Relaxed structures: Fm-3m TaC(100) on I-42d MgSiAs2(110)

9 cells of TaC(100) on 2 of MgSiAs2(110), with [013] along [1-11]; the film is strained by +4.3% and −4.4% in the plane and +0.1% along its normal. The learned potential PET-MAD placed the film on the substrate, for up to three pairs of terminations. DFT then relaxed up to 6 Å on each side of the interface, with the rest of the substrate held and the rest of the film rigid, and the same atoms of each slab alone.

The interface (44 As, 54 C, 22 Mg, 22 Si and 54 Ta atoms), relaxed in r2SCAN+rVV10:
196
Lattice="6.7728 0 0 -3.2633 13.1466 0 0 0 48" pbc="T T F"
As 2.392 0.627 6.504
As 0.76 7.2 6.504
As 5.247 4.167 6.938
As 3.615 10.74 6.938
Mg 2.841 3.062 7.29
Mg 1.21 9.635 7.29
Si -1.135 6.445 7.384
Si -2.767 13.018 7.384
As 5.782 0.911 8.833
As 4.151 7.484 8.833
Mg 3.322 0.008 8.922
Mg 1.69 6.581 8.922
Si -0.794 3.27 8.997
Si -2.426 9.843 8.997
As 1.436 4.006 9.23
As -0.196 10.579 9.23
As 4.841 3.976 10.957
As 3.209 10.549 10.957
Si 2.594 3.285 11.135
Mg 5.123 6.568 11.113
Si 0.962 9.859 11.135
Mg 3.491 13.141 11.113
As 2.433 0.935 11.245
As 0.802 7.508 11.245
As 1.613 4.227 13.048
As -0.019 10.8 13.048
Si 3.386 0 13.199
Mg -0.816 3.287 13.199
Si 1.755 6.573 13.199
Mg -2.447 9.86 13.199
As 5.63 0.703 13.349
As 3.998 7.276 13.349
As 2.243 0.703 15.135
As 0.611 7.276 15.135
Si 0 0 15.285
Mg 2.571 3.287 15.285
Si -1.632 6.573 15.285
Mg 0.939 9.86 15.285
As 4.999 4.227 15.436
As 3.367 10.8 15.436
As 5.815 0.94 17.221
As 4.183 7.513 17.221
Mg 3.386 0 17.371
Si -0.816 3.287 17.371
Mg 1.755 6.573 17.371
Si -2.447 9.86 17.371
As 1.427 3.99 17.522
As -0.204 10.563 17.522
As 4.814 3.99 19.307
As 3.182 10.563 19.307
Mg 0 0 19.458
Si 2.571 3.287 19.458
Mg -1.632 6.573 19.458
Si 0.939 9.86 19.458
As 2.429 0.94 19.608
As 0.797 7.513 19.608
As 1.613 4.227 21.393
As -0.019 10.8 21.393
Si 3.386 0 21.544
Mg -0.816 3.287 21.544
Si 1.755 6.573 21.544
Mg -2.447 9.86 21.544
As 5.63 0.703 21.694
As 3.998 7.276 21.694
As 2.266 0.613 23.503
As 0.619 7.307 23.459
Mg 2.713 3.185 23.553
Si -1.616 6.614 23.632
Si 3.504 13.104 23.63
Mg 0.759 9.883 23.694
As 5.095 4.268 23.793
As 3.205 10.767 23.784
As 5.843 0.995 25.527
Mg 1.836 6.336 25.506
As 4.123 7.475 25.594
Si -0.584 3.329 25.661
Mg 0.231 12.955 25.684
As 1.702 3.813 25.842
Si 4.046 9.857 25.801
As -0.506 10.481 25.913
Mg -1.267 6.446 27.534
As 2.578 10.743 27.535
As 5.156 3.712 27.746
As 1.138 7.282 27.731
Si 0.519 9.542 27.803
Mg 6.6 0.173 27.856
Si 2.765 3.077 27.855
As 2.668 0.681 27.963
C 6.094 0.251 30.172
C 0.45 4.611 30.338
C 3.131 6.064 30.317
Ta 1.06 6.782 30.346
C -1.022 7.519 30.298
C -2.434 10.45 30.333
Ta 2.3 11.122 30.349
Ta 4.013 0.929 30.415
C 4.561 3.136 30.43
Ta 2.507 3.887 30.429
C 1.684 8.993 30.399
Ta -0.401 9.776 30.385
C 0.192 11.886 30.357
Ta -1.863 12.688 30.431
C 1.914 1.74 30.47
Ta -0.152 2.48 30.463
Ta 5.166 5.3 30.482
Ta 3.72 8.254 30.476
C 2.244 11.166 32.535
Ta 6.067 0.191 32.574
C 4.017 0.96 32.564
Ta 1.948 1.682 32.604
C -0.119 2.42 32.575
Ta 4.576 3.163 32.625
C 2.527 3.87 32.6
Ta 0.504 4.644 32.625
C 5.176 5.338 32.581
Ta 3.082 6.062 32.61
C 1.061 6.817 32.558
Ta -0.98 7.488 32.584
C 3.719 8.264 32.55
Ta 1.62 9.007 32.586
C -0.416 9.712 32.565
Ta -2.452 10.488 32.605
Ta 0.198 11.903 32.585
C -1.881 12.653 32.556
C 6.084 0.23 34.821
Ta 4.018 0.93 34.777
C 1.951 1.688 34.843
Ta -0.114 2.417 34.788
C 4.599 3.138 34.846
Ta 2.542 3.89 34.796
C 0.469 4.601 34.842
Ta 5.186 5.342 34.778
C 3.126 6.075 34.839
Ta 1.055 6.794 34.782
C -1.005 7.541 34.829
Ta 3.705 8.256 34.775
C 1.652 8.987 34.832
Ta -0.407 9.733 34.786
C -2.475 10.44 34.831
Ta 2.247 11.191 34.778
C 0.173 11.908 34.83
Ta -1.902 12.633 34.767
Ta 6.08 0.224 37.042
C 4.018 0.954 37.042
Ta 1.955 1.684 37.042
C -0.108 2.415 37.042
Ta 4.602 3.145 37.042
C 2.54 3.875 37.042
Ta 0.477 4.606 37.042
C 5.187 5.336 37.042
Ta 3.125 6.066 37.042
C 1.062 6.797 37.042
Ta -1.001 7.527 37.042
C 3.71 8.258 37.042
Ta 1.647 8.988 37.042
C -0.416 9.718 37.042
Ta -2.478 10.449 37.042
C 2.232 11.179 37.042
Ta 0.169 11.909 37.042
C -1.893 12.64 37.042
Ta 4.018 0.954 39.215
Ta -0.107 2.415 39.215
Ta 2.54 3.876 39.215
Ta 5.188 5.337 39.215
Ta 1.063 6.797 39.215
Ta 3.71 8.258 39.215
Ta -0.415 9.719 39.215
Ta 2.232 11.179 39.215
Ta -1.893 12.64 39.215
C 6.08 0.226 39.29
C 1.955 1.686 39.29
C 4.603 3.147 39.29
C 0.477 4.608 39.29
C 3.125 6.069 39.29
C -1 7.529 39.29
C 1.647 8.99 39.29
C -2.478 10.451 39.29
C 0.169 11.911 39.29
Ta 6.085 0.227 41.349
Ta 1.96 1.688 41.349
Ta 4.607 3.149 41.349
Ta 0.482 4.61 41.349
Ta 3.13 6.07 41.349
Ta -0.996 7.531 41.349
Ta 1.652 8.992 41.349
Ta -2.473 10.452 41.349
Ta 0.174 11.913 41.349
C 4.023 0.955 41.568
C -0.103 2.416 41.568
C 2.545 3.876 41.568
C 5.192 5.337 41.568
C 1.067 6.798 41.568
C 3.715 8.258 41.568
C -0.41 9.719 41.568
C 2.237 11.18 41.568
C -1.888 12.641 41.568

The strained slab of Fm-3m TaC(100) alone (54 C and 54 Ta atoms), relaxed in r2SCAN+rVV10:
108
Lattice="6.7728 0 0 -3.2633 13.1466 0 0 0 25.6" pbc="T T F"
C 6.091 0.198 7.166
C 1.966 1.659 7.166
C 4.614 3.12 7.166
C 0.488 4.58 7.166
C 3.136 6.041 7.166
C -0.99 7.502 7.166
C 1.658 8.963 7.166
C -2.467 10.423 7.166
C 0.18 11.884 7.166
Ta 4.029 0.929 7.368
Ta -0.097 2.389 7.368
Ta 2.551 3.85 7.368
Ta 5.198 5.311 7.368
Ta 1.073 6.772 7.368
Ta 3.721 8.232 7.368
Ta -0.405 9.693 7.368
Ta 2.243 11.154 7.368
Ta -1.882 12.615 7.368
C 4.029 0.929 9.437
C -0.097 2.389 9.437
C 2.551 3.85 9.437
C 5.198 5.311 9.437
C 1.073 6.771 9.437
C 3.721 8.232 9.437
C -0.405 9.693 9.437
C 2.243 11.154 9.437
C -1.882 12.614 9.437
Ta 6.091 0.199 9.492
Ta 1.966 1.659 9.492
Ta 4.613 3.119 9.492
Ta 0.488 4.58 9.492
Ta 3.136 6.042 9.492
Ta -0.99 7.502 9.492
Ta 1.658 8.962 9.492
Ta -2.467 10.423 9.492
Ta 0.18 11.884 9.492
Ta 4.028 0.929 11.646
Ta -0.097 2.389 11.646
Ta 2.55 3.85 11.646
Ta 5.198 5.311 11.646
Ta 1.073 6.772 11.646
Ta 3.72 8.232 11.646
Ta -0.405 9.693 11.646
Ta 2.243 11.154 11.646
Ta -1.883 12.614 11.646
C 6.091 0.198 11.704
C 1.966 1.659 11.704
C 4.613 3.12 11.704
C 0.488 4.581 11.704
C 3.135 6.041 11.704
C -0.99 7.502 11.704
C 1.658 8.963 11.704
C -2.467 10.424 11.704
C 0.18 11.884 11.704
Ta 6.091 0.198 13.908
C 4.028 0.929 13.908
Ta 1.966 1.659 13.908
C -0.097 2.389 13.908
Ta 4.613 3.12 13.908
C 2.551 3.85 13.908
Ta 0.488 4.581 13.908
C 5.198 5.311 13.908
Ta 3.135 6.041 13.908
C 1.073 6.772 13.908
Ta -0.99 7.502 13.908
C 3.72 8.232 13.908
Ta 1.658 8.963 13.908
C -0.405 9.693 13.908
Ta -2.467 10.424 13.908
C 2.243 11.154 13.908
Ta 0.18 11.884 13.908
C -1.883 12.615 13.908
Ta 4.029 0.929 16.081
Ta -0.097 2.39 16.081
Ta 2.551 3.851 16.081
Ta 5.199 5.311 16.081
Ta 1.073 6.772 16.081
Ta 3.721 8.233 16.081
Ta -0.404 9.693 16.081
Ta 2.243 11.154 16.081
Ta -1.882 12.615 16.081
C 6.091 0.2 16.155
C 1.966 1.661 16.155
C 4.613 3.122 16.155
C 0.488 4.583 16.155
C 3.136 6.043 16.155
C -0.99 7.504 16.155
C 1.658 8.965 16.155
C -2.467 10.426 16.155
C 0.18 11.886 16.155
Ta 6.096 0.202 18.215
Ta 1.971 1.663 18.215
Ta 4.618 3.124 18.215
Ta 0.493 4.584 18.215
Ta 3.14 6.045 18.215
Ta -0.985 7.506 18.215
Ta 1.663 8.967 18.215
Ta -2.462 10.427 18.215
Ta 0.185 11.888 18.215
C 4.034 0.93 18.434
C -0.092 2.39 18.434
C 2.556 3.851 18.434
C 5.203 5.312 18.434
C 1.078 6.773 18.434
C 3.726 8.233 18.434
C -0.4 9.694 18.434
C 2.248 11.155 18.434
C -1.877 12.616 18.434
